Relaxed structures: R-3 YI3(0001) on Ibam SiS2(010)

3 cells of YI3(0001) on 5 of SiS2(010), with [1-210] along [101]; the film is strained by +4.7% and +0.6% in the plane and −1.2% along its normal. The learned potential PET-MAD placed the film on the substrate, for up to three pairs of terminations. DFT then relaxed up to 6 Å on each side of the interface, with the rest of the substrate held and the rest of the film rigid, and the same atoms of each slab alone.

The interface (54 I, 80 S, 40 Si and 18 Y atoms), relaxed in r2SCAN+rVV10:
192
Lattice="5.5245 5.5796 0 -16.5736 11.1591 0 0 0 50.4" pbc="T T F"
S -5.527 3.941 6.584
S -0.003 3.941 6.584
S -8.289 7.226 6.58
S -2.764 7.226 6.58
S 2.76 7.226 6.58
S -11.052 9.521 6.584
S -5.527 9.521 6.584
S -13.813 12.806 6.58
S -8.289 12.806 6.58
S -11.052 15.1 6.584
Si -4.146 2.792 7.734
Si -1.384 2.793 7.734
Si 1.378 2.792 7.734
Si -12.433 8.373 7.734
Si -9.671 8.371 7.734
Si -6.908 8.373 7.734
Si -4.146 8.371 7.734
Si -1.384 8.373 7.734
Si -12.433 13.953 7.734
Si -9.671 13.951 7.734
S -0.002 1.631 8.87
S -2.765 3.947 8.876
S 2.759 3.947 8.876
S -5.527 7.21 8.87
S -0.002 7.21 8.87
S -13.814 9.527 8.876
S -8.29 9.527 8.876
S -2.765 9.527 8.876
S -11.052 12.79 8.87
S -5.527 12.79 8.87
S -5.525 4.412 11.444
S 0 4.412 11.444
S -8.287 6.747 11.444
S -2.762 6.747 11.444
S 2.762 6.747 11.444
S -11.049 9.992 11.444
S -5.525 9.992 11.444
S -13.811 12.326 11.444
S -8.287 12.326 11.444
S -11.049 15.571 11.444
Si -6.906 5.58 12.572
Si -4.143 5.58 12.572
Si -1.381 5.58 12.572
Si 1.381 5.58 12.572
Si 4.143 5.58 12.572
Si -15.193 11.159 12.572
Si -12.43 11.159 12.572
Si -9.668 11.159 12.572
Si -6.906 11.159 12.572
Si -4.143 11.159 12.572
S 0 1.167 13.701
S -2.762 4.412 13.701
S 2.762 4.412 13.701
S -5.525 6.747 13.701
S 0 6.747 13.701
S -13.811 9.992 13.701
S -8.287 9.992 13.701
S -2.762 9.992 13.701
S -11.049 12.326 13.701
S -5.524 12.326 13.701
S -5.524 3.957 16.191
S 0 3.957 16.191
S -8.287 7.202 16.191
S -2.762 7.202 16.191
S 2.762 7.202 16.191
S -11.049 9.537 16.191
S -5.525 9.537 16.191
S -13.811 12.782 16.191
S -8.287 12.782 16.191
S -11.049 15.116 16.191
Si -4.143 2.79 17.319
Si -1.381 2.79 17.319
Si 1.381 2.79 17.319
Si -12.43 8.369 17.319
Si -9.668 8.369 17.319
Si -6.906 8.369 17.319
Si -4.143 8.369 17.319
Si -1.381 8.369 17.319
Si -12.43 13.949 17.319
Si -9.668 13.949 17.319
S 0 1.623 18.448
S -2.762 3.957 18.448
S 2.762 3.957 18.448
S -5.525 7.202 18.448
S 0 7.202 18.448
S -13.811 9.537 18.448
S -8.287 9.537 18.448
S -2.762 9.537 18.448
S -11.049 12.782 18.448
S -5.524 12.782 18.448
S -5.525 4.399 21.024
S -0.047 4.418 20.991
S -8.289 6.721 20.987
S 2.765 6.73 21.005
S -2.798 6.756 21.03
S -11.064 9.999 20.987
S -5.552 9.982 20.993
S -13.843 12.309 21.015
S -8.31 12.33 20.996
S -11.053 15.545 20.995
Si 4.126 5.532 22.132
Si -6.927 5.554 22.143
Si -1.401 5.595 22.149
Si 1.362 5.563 22.111
Si -12.447 11.148 22.135
Si -4.162 11.149 22.115
Si -9.688 11.16 22.132
Si -6.925 11.163 22.124
Si -4.165 5.579 22.173
Si -15.207 11.122 22.151
S 2.722 4.352 23.218
S -5.532 12.337 23.234
S -0.027 1.078 23.319
S -2.767 4.457 23.328
S -5.57 6.702 23.317
S 0.008 6.744 23.261
S -13.808 9.978 23.282
S -8.305 10.008 23.272
S -2.8 9.986 23.273
S -11.072 12.297 23.29
I -8 6.827 26.507
I -11.21 9.569 26.452
I -13.982 12.858 26.479
I -9.869 14.245 26.514
I -4.899 3.505 26.59
I -0.636 4.799 26.645
I 3.526 5.968 26.619
I -3.795 7.731 26.564
I -6.695 10.966 26.625
Y -13.543 10.393 28.215
Y -3.127 5.323 28.287
Y 1.128 6.63 28.331
Y -10.445 7.234 28.259
Y -6.176 8.508 28.296
Y -12.303 14.689 28.262
I -11.804 12.211 29.94
I -2.681 2.896 30.045
I 1.923 4.244 30.042
I -5.485 6.115 30.027
I -1.333 7.071 30.031
I -8.647 8.972 29.995
I -4.429 10.359 29.983
I -15.984 10.845 29.962
I -7.284 13.611 29.984
I -0.601 4.718 33.428
I 3.597 6.105 33.42
I -7.966 6.578 33.428
I -3.769 7.965 33.42
I 0.411 8.956 33.398
I -11.135 9.824 33.42
I -6.955 10.816 33.398
I -14.321 12.676 33.398
I -9.808 14.018 33.428
Y 1.14 6.567 35.133
Y -6.226 8.427 35.133
Y -13.592 10.287 35.133
Y -0.108 2.269 35.157
Y -1.95 9.708 35.157
Y -9.316 11.568 35.157
I -2.567 2.737 36.866
I 1.639 4.116 36.855
I -5.727 5.976 36.855
I -1.224 7.314 36.89
I -8.59 9.174 36.89
I -4.408 10.176 36.866
I -15.956 11.034 36.89
I -11.774 12.036 36.866
I -7.569 13.415 36.855
I -5.034 3.608 40.309
I -0.874 4.561 40.274
I 3.673 5.943 40.313
I -8.24 6.42 40.274
I -3.693 7.803 40.313
I -11.059 9.663 40.313
I -6.875 11.048 40.309
I -14.242 12.908 40.309
I -10.082 13.86 40.274
Y -0.126 2.197 42.03
Y -3.221 5.345 42.034
Y -10.587 7.205 42.034
Y -1.967 9.637 42.03
Y -9.333 11.496 42.03
Y -12.428 14.644 42.034
I -1.476 7.177 43.74
I -8.842 9.037 43.74
I -10.684 16.476 43.74
I -2.466 2.982 43.796
I 1.696 3.941 43.755
I -5.67 5.801 43.755
I -4.307 10.421 43.796
I -11.673 12.281 43.796
I -7.512 13.24 43.755

The strained slab of R-3 YI3(0001) alone (54 I and 18 Y atoms), relaxed in r2SCAN+rVV10:
72
Lattice="5.5245 5.5796 0 -16.5736 11.1591 0 0 0 30.72" pbc="T T F"
I 3.494 5.846 6.725
I -8.031 6.742 6.741
I -3.863 7.697 6.717
I -11.233 9.563 6.712
I -9.873 14.183 6.741
I -4.866 3.488 6.766
I -0.662 4.861 6.76
I -6.695 10.939 6.754
I -14.064 12.797 6.759
Y -3.126 5.322 8.465
Y 1.144 6.611 8.487
Y -10.484 7.192 8.463
Y -6.214 8.479 8.47
Y -13.579 10.339 8.474
Y -12.325 14.632 8.465
I -2.644 2.872 10.192
I 1.896 4.239 10.228
I -5.471 6.11 10.225
I -1.314 7.069 10.196
I -8.67 8.938 10.187
I -4.473 10.316 10.181
I -16.039 10.8 10.19
I -11.838 12.174 10.184
I -7.315 13.538 10.216
I -0.613 4.689 13.639
I 3.585 6.076 13.631
I -7.979 6.549 13.639
I -3.781 7.936 13.631
I 0.399 8.928 13.609
I -11.147 9.796 13.631
I -6.967 10.788 13.609
I -14.333 12.647 13.609
I -9.821 13.989 13.639
Y 1.127 6.538 15.344
Y -6.239 8.398 15.344
Y -13.605 10.258 15.344
Y -0.121 2.24 15.368
Y -1.962 9.68 15.368
Y -9.328 11.539 15.368
I -2.579 2.708 17.078
I 1.627 4.087 17.067
I -5.739 5.947 17.067
I -1.237 7.285 17.102
I -8.603 9.145 17.102
I -4.421 10.148 17.078
I -15.969 11.005 17.102
I -11.787 12.008 17.078
I -7.581 13.387 17.067
I -5.046 3.58 20.521
I -0.887 4.532 20.485
I 3.66 5.915 20.524
I -8.253 6.392 20.485
I -3.706 7.774 20.524
I -11.072 9.634 20.524
I -6.888 11.019 20.521
I -14.254 12.879 20.521
I -10.094 13.831 20.485
Y -0.138 2.168 22.241
Y -3.233 5.316 22.245
Y -10.599 7.176 22.245
Y -1.98 9.608 22.241
Y -9.346 11.468 22.241
Y -12.441 14.616 22.245
I -2.478 2.953 24.008
I 1.684 3.912 23.967
I -5.683 5.772 23.967
I -1.489 7.148 23.952
I -8.855 9.008 23.952
I -4.319 10.392 24.008
I -11.686 12.252 24.008
I -7.524 13.211 23.967
I -10.696 16.447 23.952
